Relaxed crystal structures

Sc3Al5O12 (Ia-3d), relaxed in HSE06:
{"group": "Ia-3d", "cell": {"a": 11.661}, "sites": [["Sc", "24c", 0.125, 0, 0.25], ["Al", "16a", 0, 0, 0], ["Al", "24d", 0.375, 0, 0.25], ["O", "96h", 0.027, 0.0545, 0.651]]}

Sc3Ga5O12 (Ia-3d), relaxed in HSE06:
{"group": "Ia-3d", "cell": {"a": 11.948}, "sites": [["Sc", "24c", 0.125, 0, 0.25], ["Ga", "16a", 0, 0, 0], ["Ga", "24d", 0.375, 0, 0.25], ["O", "96h", 0.0239, 0.0593, 0.6521]]}

La3In5O12 (Ia-3d), relaxed in HSE06:
{"group": "Ia-3d", "cell": {"a": 13.348}, "sites": [["La", "24c", 0.125, 0, 0.25], ["In", "16a", 0, 0, 0], ["In", "24d", 0.375, 0, 0.25], ["O", "96h", 0.024, 0.0582, 0.6506]]}

Sc3Ga5O12 (Ia-3d), relaxed in r2SCAN:
{"group": "Ia-3d", "cell": {"a": 11.95}, "sites": [["Sc", "24c", 0.125, 0, 0.25], ["Ga", "16a", 0, 0, 0], ["Ga", "24d", 0.375, 0, 0.25], ["O", "96h", 0.0242, 0.0596, 0.6519]]}
